Relaxed crystal structures

LiFe(SO4)F (P-1), relaxed in r2SCAN+U:
{"group": "P-1", "cell": {"a": 5.163, "b": 5.511, "c": 7.238, "alpha": 105.98, "beta": 106.97, "gamma": 99.25}, "sites": [["Li", "2i", 0.2818, 0.6423, 0.3022], ["Fe", "1a", 0, 0, 0], ["Fe", "1b", 0, 0, 0.5], ["S", "2i", 0.3204, 0.6414, 0.7489], ["O", "2i", 0.0814, 0.6434, 0.8239], ["O", "2i", 0.2896, 0.7795, 0.5972], ["O", "2i", 0.32, 0.3665, 0.6453], ["O", "2i", 0.4123, 0.2373, 0.0795], ["F", "2i", 0.1211, 0.9062, 0.2534]]}

FeTiSiO5 (C2/c), relaxed in r2SCAN+U:
{"group": "C2/c", "cell": {"a": 7.593, "b": 7.59, "c": 7.345, "beta": 120.48}, "sites": [["Ti", "4b", 0, 0.5, 0], ["Fe", "4c", 0.25, 0.25, 0], ["Si", "4e", 0, 0.1262, 0.25], ["O", "4e", 0, 0.5931, 0.25], ["O", "8f", 0.1992, -0.0002, 0.3679], ["O", "8f", 0.0273, 0.2521, 0.0872]]}

FeCrSiO5 (C2/c), relaxed in r2SCAN+U:
{"group": "C2/c", "cell": {"a": 7.563, "b": 7.573, "c": 7.221, "beta": 121.43}, "sites": [["Cr", "4b", 0, 0.5, 0], ["Fe", "4c", 0.25, 0.25, 0], ["Si", "4e", 0, 0.126, 0.25], ["O", "4e", 0, 0.6159, 0.25], ["O", "8f", 0.1987, -0.003, 0.3835], ["O", "8f", 0.0484, 0.2526, 0.1005]]}

NaFeO2 (I-42d), relaxed in PBE+U:
{"group": "I-42d", "cell": {"a": 5.112, "c": 8.544}, "sites": [["Fe", "4a", 0, 0, 0], ["Na", "4b", 0, 0, 0.5], ["O", "8d", 0.1751, 0.25, 0.125]]}

NiFeO(SO4) (C2/c), relaxed in r2SCAN+U:
{"group": "C2/c", "cell": {"a": 7.8, "b": 7.795, "c": 7.193, "beta": 124.02}, "sites": [["Ni", "4b", 0, 0.5, 0], ["Fe", "4c", 0.25, 0.25, 0], ["S", "4e", 0, 0.1301, 0.25], ["O", "4e", 0, 0.6236, 0.25], ["O", "8f", 0.1827, 0.0176, 0.3772], ["O", "8f", 0.0283, 0.2402, 0.1022]]}

CuFeO(SO4) (C2/c), relaxed in r2SCAN+U:
{"group": "C2/c", "cell": {"a": 8.332, "b": 7.456, "c": 7.341, "beta": 128}, "sites": [["Fe", "4b", 0, 0.5, 0], ["Cu", "4c", 0.25, 0.25, 0], ["S", "4e", 0, 0.1077, 0.25], ["O", "4e", 0, 0.6239, 0.25], ["O", "8f", 0.1791, -0.0136, 0.3489], ["O", "8f", -0.0198, 0.2171, 0.0723]]}

FeVSiO5 (C2/c), relaxed in PBE+U:
{"group": "C2/c", "cell": {"a": 7.627, "b": 7.669, "c": 7.414, "beta": 121.38}, "sites": [["V", "4b", 0, 0.5, 0], ["Fe", "4c", 0.25, 0.25, 0], ["Si", "4e", 0, 0.1274, 0.25], ["O", "4e", 0, 0.6194, 0.25], ["O", "8f", 0.1989, -0.0003, 0.3856], ["O", "8f", 0.0491, 0.2526, 0.1031]]}

MgFeO(AsO4) (C2/c), relaxed in PBE+U:
{"group": "C2/c", "cell": {"a": 7.918, "b": 7.936, "c": 7.298, "beta": 120.72}, "sites": [["Fe", "4b", 0, 0.5, 0], ["Mg", "4c", 0.25, 0.25, 0], ["As", "4e", 0, 0.1208, 0.25], ["O", "4e", 0, 0.5996, 0.25], ["O", "8f", 0.1982, -0.0091, 0.3754], ["O", "8f", 0.0365, 0.2462, 0.0838]]}
